Relaxed crystal structures

SrAgNbO4 (P-6c2), relaxed in r2SCAN:
{"group": "P-6c2", "cell": {"a": 5.777, "c": 7.83}, "sites": [["Ag", "2b", 0, 0, 0.25], ["Sr", "2c", "1/3", "2/3", 0], ["Nb", "2f", "2/3", "1/3", 0.25], ["O", "2e", "2/3", "1/3", 0], ["O", "6k", 0.0217, 0.3934, 0.25]]}

SrAgNbO4 (Pmc21), relaxed in r2SCAN:
{"group": "Pmc2_1", "cell": {"a": 3.917, "b": 9.45, "c": 5.833}, "sites": [["Nb", "2a", 0, 0.1502, 0.991], ["Sr", "2b", 0.5, 0.1709, 0.4685], ["Ag", "2a", 0, 0.5117, 0.2247], ["O", "2a", 0, 0.0199, 0.2913], ["O", "2a", 0, 0.2956, 0.2251], ["O", "2a", 0, 0.2692, 0.7277], ["O", "2b", 0.5, 0.1243, 0.0118]]}

SrAgNbO4 (Cmme), relaxed in r2SCAN:
{"group": "Cmme", "cell": {"a": 5.596, "b": 5.633, "c": 13.291}, "sites": [["Ag", "4c", 0, 0, 0], ["Sr", "4g", 0, 0.25, 0.4005], ["Nb", "4g", 0, 0.25, 0.7414], ["O", "4g", 0, 0.25, 0.5859], ["O", "4g", 0, 0.25, 0.8849], ["O", "8l", 0.25, 0, 0.2716]]}

SrAgNbO4 (P3), relaxed in r2SCAN:
{"group": "P3", "cell": {"a": 5.757, "c": 10.695}, "sites": [["Ag", "3d", 0.5045, 0.0008, 0], ["Sr", "1a", 0, 0, 0.2057], ["Sr", "1b", "1/3", "2/3", 0.3852], ["Sr", "1c", "2/3", "1/3", 0.6436], ["Nb", "1c", "2/3", "1/3", 0.2917], ["Nb", "1a", 0, 0, 0.5212], ["Nb", "1b", "1/3", "2/3", 0.7354], ["O", "3d", 0.5783, 0.0157, 0.1909], ["O", "3d", 0.7884, 0.6716, 0.3952], ["O", "3d", 0.218, 0.3385, 0.5987], ["O", "3d", 0.4291, -0.0068, 0.8104]]}

SrAgNbO4 (Cc), relaxed in r2SCAN:
{"group": "Cc", "cell": {"a": 3.925, "b": 18.352, "c": 5.749, "beta": 91.1}, "sites": [["Nb", "4a", 0, 0.0817, 0.991], ["Sr", "4a", 0.4878, 0.0787, 0.4909], ["Ag", "4a", 0.2841, 0.2551, 0.2174], ["O", "4a", 0.0121, 0.0061, 0.2499], ["O", "4a", 0.0482, 0.1547, 0.2173], ["O", "4a", -0.0096, 0.1411, 0.7141], ["O", "4a", 0.5086, 0.067, -0.0178]]}

SrAgNbO4 (Pc), relaxed in r2SCAN:
{"group": "Pn", "cell": {"a": 3.961, "b": 36.452, "c": 5.69, "beta": 90.03}, "sites": [["Nb", "2a", -0.0081, 0.3039, -0.0371], ["Nb", "2a", -0.0002, 0.228, 0.4989], ["Nb", "2a", 0, 0.142, 1], ["Nb", "2a", -0.0001, 0.0654, 0.4696], ["Sr", "2a", 0.5025, 0.3415, 0.4303], ["Sr", "2a", 0.4995, 0.2228, 1.0034], ["Sr", "2a", 0.5, 0.1468, 0.5027], ["Sr", "2a", 0.5, 0.031, 0.9361], ["Ag", "2a", 0.1856, 0.3887, 0.9208], ["Ag", "2a", 0.6846, 0.44, 0.8086], ["Ag", "2a", 0.1985, 0.4362, 0.3378], ["Ag", "2a", 0.1944, 0.5014, 0.8345], ["O", "2a", 0.4996, 0.2972, 0.0067], ["O", "2a", 0.0021, 0.3458, 0.1654], ["O", "2a", -0.0046, 0.3269, 0.6813], ["O", "2a", -0.0006, 0.2664, 0.2919], ["O", "2a", 0.0009, 0.2527, 0.808], ["O", "2a", 0.5001, 0.221, 0.5263], ["O", "2a", 0.0003, 0.1905, 0.252], ["O", "2a", 0, 0.1791, 0.7507], ["O", "2a", 0.5, 0.1491, 0.0268], ["O", "2a", -0.0001, 0.1164, 0.3048], ["O", "2a", 0, 0.1033, 0.7955], ["O", "2a", -0.0001, 0.0372, 0.2059], ["O", "2a", -0.0001, 0.0263, 0.682], ["O", "2a", 0.4999, 0.0733, 0.504], ["O", "2a", 0.437, 0.4034, 0.5864], ["O", "2a", -0.0527, 0.4677, 0.0787]]}

SrAgNbO4 (Cc), relaxed in r2SCAN:
{"group": "Cc", "cell": {"a": 3.972, "b": 89.862, "c": 5.687, "beta": 90.17}, "sites": [["Nb", "4a", 0.001, 0.0171, 0.4531], ["Nb", "4a", 0.001, 0.0485, 0.9746], ["Nb", "4a", 0.5, 0.1022, 0.5], ["Nb", "4a", 0.5036, 0.1343, -0.0021], ["Nb", "4a", 0.5152, 0.1675, 0.5076], ["Sr", "4a", 0.5008, 0.0157, -0.0491], ["Sr", "4a", 0.5012, 0.0635, 0.4975], ["Sr", "4a", 0.0012, 0.0871, 0.9987], ["Sr", "4a", 0.0008, 0.1345, 0.5052], ["Sr", "4a", 0.0207, 0.1672, 0.0108], ["Ag", "4a", 0.162, 0.1998, 0.4613], ["Ag", "4a", 0.6182, 0.2013, 1.0259], ["Ag", "4a", 0.127, 0.2245, 0.948], ["Ag", "4a", 0.645, 0.2242, 0.4479], ["Ag", "4a", 0.6412, 0.2501, 0.9411], ["O", "4a", 0.0017, -0.0018, 0.2025], ["O", "4a", 0.5015, 0.0144, 0.4315], ["O", "4a", 0.0016, 0.0323, 0.6698], ["O", "4a", 0.0015, 0.0283, 0.1573], ["O", "4a", 0.5014, 0.0454, -0.0471], ["O", "4a", 0.0015, 0.0636, 0.7515], ["O", "4a", 0.0012, 0.0612, 0.2281], ["O", "4a", 0.5009, 0.0882, 0.7349], ["O", "4a", 0.5017, 0.0882, 0.2577], ["O", "4a", 0.0015, 0.1053, 0.4889], ["O", "4a", 0.5039, 0.1198, 0.7498], ["O", "4a", 0.5002, 0.1218, 0.2631], ["O", "4a", 0.002, 0.1368, -0.0163], ["O", "4a", 0.4924, 0.1491, 0.7005], ["O", "4a", 0.5071, 0.1527, 0.1977], ["O", "4a", -0.0002, 0.1649, 0.4804], ["O", "4a", 0.4618, 0.1834, 0.2719], ["O", "4a", 0.5138, 0.1789, 0.7756], ["O", "4a", -0.1375, 0.2114, 0.7136], ["O", "4a", 0.3966, 0.2371, 0.192]]}

SrAgNbO4 (Cmc21), relaxed in r2SCAN:
{"group": "Cmc2_1", "cell": {"a": 3.956, "b": 17.185, "c": 5.721}, "sites": [["Ag", "4a", 0, 0.2382, 0], ["Sr", "4a", 0, 0.0849, 0.46], ["Nb", "4a", 0, 0.4135, 0.4675], ["O", "4a", 0, 0.0719, 0.9838], ["O", "4a", 0, 0.3278, 0.6805], ["O", "4a", 0, 0.3559, 0.1892], ["O", "4a", 0, 0.4871, 0.7675]]}

SrAgNbO4 (P1), relaxed in r2SCAN:
{"group": "P1", "cell": {"a": 3.97, "b": 49.683, "c": 5.688, "alpha": 93.07, "beta": 89.93, "gamma": 89.2}, "sites": [["Nb", "1a", 0.527, 0.7773, 0.377], ["Nb", "1a", 0.5284, 0.8331, 0.9385], ["Nb", "1a", 0.5176, 0.8961, 0.4686], ["Nb", "1a", 0.5078, 0.9525, 0.9646], ["Nb", "1a", 0.9913, 0.0484, 0.5121], ["Nb", "1a", 0.9812, 0.1049, 0.0678], ["Nb", "1a", 0.9702, 0.1675, 0.5967], ["Nb", "1a", 0.9604, 0.224, 0.0942], ["Nb", "1a", 0.4439, 0.3202, 0.6417], ["Nb", "1a", 0.4306, 0.3777, 0.1873], ["Nb", "1a", 0.4118, 0.438, 0.728], ["Sr", "1a", 0.0452, 0.7501, 0.8316], ["Sr", "1a", 0.0272, 0.8368, 0.4445], ["Sr", "1a", 0.0181, 0.8928, 0.9701], ["Sr", "1a", 0.0034, 0.9779, 0.4438], ["Sr", "1a", 0.4955, 0.0234, 0.9672], ["Sr", "1a", 0.4806, 0.1081, 0.5718], ["Sr", "1a", 0.4707, 0.1644, 0.0984], ["Sr", "1a", 0.4558, 0.2499, 0.5754], ["Sr", "1a", 0.9481, 0.2948, 0.1033], ["Sr", "1a", 0.9336, 0.3787, 0.6957], ["Sr", "1a", 0.9063, 0.437, 0.2318], ["Ag", "1a", 0.7556, 0.4965, 0.7138], ["Ag", "1a", 0.3046, 0.499, 0.2728], ["Ag", "1a", 0.7869, 0.541, 0.2041], ["Ag", "1a", 0.2658, 0.5408, 0.7026], ["Ag", "1a", 0.2699, 0.5871, 0.1918], ["Ag", "1a", 0.7634, 0.5873, 0.6934], ["Ag", "1a", 0.7601, 0.6329, 0.197], ["Ag", "1a", 0.2624, 0.6341, 0.6931], ["Ag", "1a", 0.2413, 0.6776, 0.1782], ["Ag", "1a", 0.7538, 0.6803, 0.7101], ["Ag", "1a", 0.7369, 0.7152, 0.3058], ["O", "1a", 0.0373, 0.7822, 0.4226], ["O", "1a", 0.5464, 0.7465, 0.5657], ["O", "1a", 0.5362, 0.7604, 0.0875], ["O", "1a", 0.5332, 0.8047, 0.7189], ["O", "1a", 0.5332, 0.8148, 0.2394], ["O", "1a", 0.0282, 0.838, 0.9674], ["O", "1a", 0.5245, 0.8605, 0.7035], ["O", "1a", 0.5227, 0.8688, 0.206], ["O", "1a", 0.0188, 0.8909, 0.4922], ["O", "1a", 0.5146, 0.9149, 0.7818], ["O", "1a", 0.513, 0.9245, 0.2766], ["O", "1a", 0.5042, 0.9731, 0.7105], ["O", "1a", 0.503, 0.9811, 0.1909], ["O", "1a", 0.009, 0.9466, 0.9954], ["O", "1a", 0.9962, 0.0198, 0.712], ["O", "1a", 0.9948, 0.0275, 0.2392], ["O", "1a", 0.4902, 0.0541, 0.5478], ["O", "1a", 0.9864, 0.0764, 0.8482], ["O", "1a", 0.9847, 0.0857, 0.3621], ["O", "1a", 0.4805, 0.1098, 0.0943], ["O", "1a", 0.9767, 0.1321, 0.8299], ["O", "1a", 0.9753, 0.14, 0.3335], ["O", "1a", 0.4713, 0.1624, 0.6186], ["O", "1a", 0.9671, 0.1866, 0.9079], ["O", "1a", 0.9655, 0.1956, 0.4016], ["O", "1a", 0.4615, 0.2182, 0.1228], ["O", "1a", 0.9568, 0.2451, 0.8425], ["O", "1a", 0.9556, 0.2523, 0.3227], ["O", "1a", 0.4488, 0.292, 0.8441], ["O", "1a", 0.4473, 0.2984, 0.3704], ["O", "1a", 0.9426, 0.3258, 0.663], ["O", "1a", 0.4365, 0.3498, 0.9477], ["O", "1a", 0.4385, 0.3568, 0.4601], ["O", "1a", 0.9324, 0.3823, 0.1846], ["O", "1a", 0.4362, 0.4039, 0.9118], ["O", "1a", 0.423, 0.4116, 0.4134], ["O", "1a", 0.9257, 0.4332, 0.7071], ["O", "1a", 0.4543, 0.4671, 0.5139], ["O", "1a", 0.4102, 0.4579, 1.0107], ["O", "1a", 0.0686, 0.5175, 0.9647], ["O", "1a", 0.4945, 0.5638, 0.4469], ["O", "1a", 0.0347, 0.6103, 0.9414], ["O", "1a", 0.4963, 0.6573, 0.445], ["O", "1a", 0.9919, 0.7045, 0.967]]}

SrAgNbO4 (C2/c), relaxed in r2SCAN:
{"group": "C2/c", "cell": {"a": 6.346, "b": 13.108, "c": 5.578, "beta": 75.78}, "sites": [["Nb", "4e", 0, 0.0718, 0.25], ["Sr", "4e", 0, 0.7819, 0.25], ["Ag", "4e", 0, 0.4532, 0.25], ["O", "8f", 0.1629, 0.9449, 0.39], ["O", "8f", 0.1961, 0.1637, 0.321]]}

SrAgNbO4 (Cmcm), relaxed in r2SCAN:
{"group": "Cmcm", "cell": {"a": 6.397, "b": 9.832, "c": 7.319}, "sites": [["Ag", "4c", 0, 0.3033, 0.25], ["Sr", "4a", 0, 0, 0], ["Nb", "4c", 0, 0.6389, 0.25], ["O", "8f", 0, 0.2537, 0.5431], ["O", "8g", 0.2363, 0.5278, 0.25]]}

SrAgNbO4 (Cccm), relaxed in r2SCAN:
{"group": "Cccm", "cell": {"a": 18.934, "b": 5.823, "c": 7.742}, "sites": [["Nb", "8g", 0.3259, 0, 0.25], ["Sr", "8l", 0.3319, 0.498, 0], ["Ag", "8h", 0, 0.2481, 0.25], ["O", "8k", 0.25, 0.25, 0.2877], ["O", "8l", 0.3118, 0.0623, 0], ["O", "16m", 0.3918, 0.7529, 0.2285]]}

Sr3AgNb3O11 (Cmc21), relaxed in r2SCAN:
{"group": "Cmc2_1", "cell": {"a": 3.95, "b": 45.99, "c": 5.743}, "sites": [["Ag", "4a", 0, 0.9963, 0.2803], ["Nb", "4a", 0, 0.1982, 0.4663], ["Nb", "4a", 0, 0.1369, -0.0056], ["Nb", "4a", 0, 0.0711, 0.4981], ["Sr", "4a", 0, 0.7258, 0.936], ["Sr", "4a", 0, 0.6343, 0.4971], ["Sr", "4a", 0, 0.5714, 0.0024], ["O", "4a", 0, 0.2286, 0.6812], ["O", "4a", 0, 0.2212, 0.2073], ["O", "4a", 0, 0.6918, 0.498], ["O", "4a", 0, 0.1669, 0.7807], ["O", "4a", 0, 0.1584, 0.2899], ["O", "4a", 0, 0.6314, 0.0148], ["O", "4a", 0, 0.1071, 0.7437], ["O", "4a", 0, 0.1, 0.2406], ["O", "4a", 0, 0.5765, 0.5154], ["O", "4a", 0, 0.041, 0.2813], ["O", "4a", 0, 0.0485, 0.7855]]}

SrAgNbO4 (Cccm), relaxed in HSE06:
{"group": "Cccm", "cell": {"a": 18.928, "b": 5.823, "c": 7.737}, "sites": [["Nb", "8g", 0.3262, 0, 0.25], ["Sr", "8l", 0.3302, 0.4987, 0], ["Ag", "8h", 0, 0.249, 0.25], ["O", "8k", 0.25, 0.25, 0.2849], ["O", "8l", 0.3123, 0.0587, 0], ["O", "16m", 0.3915, 0.7547, 0.2287]]}

SrAgNbO4 (Imma), relaxed in r2SCAN:
{"group": "Imma", "cell": {"a": 7.742, "b": 18.974, "c": 5.815}, "sites": [["Ag", "8i", 0.2098, 0.25, 0.0024], ["Sr", "8h", 0, 0.0805, 0.2517], ["Nb", "8g", 0.25, 0.5764, 0.25], ["O", "8f", 0.2133, 0, 0], ["O", "8h", 0, 0.0625, 0.6856], ["O", "16j", 0.2225, 0.1418, 0.9966]]}
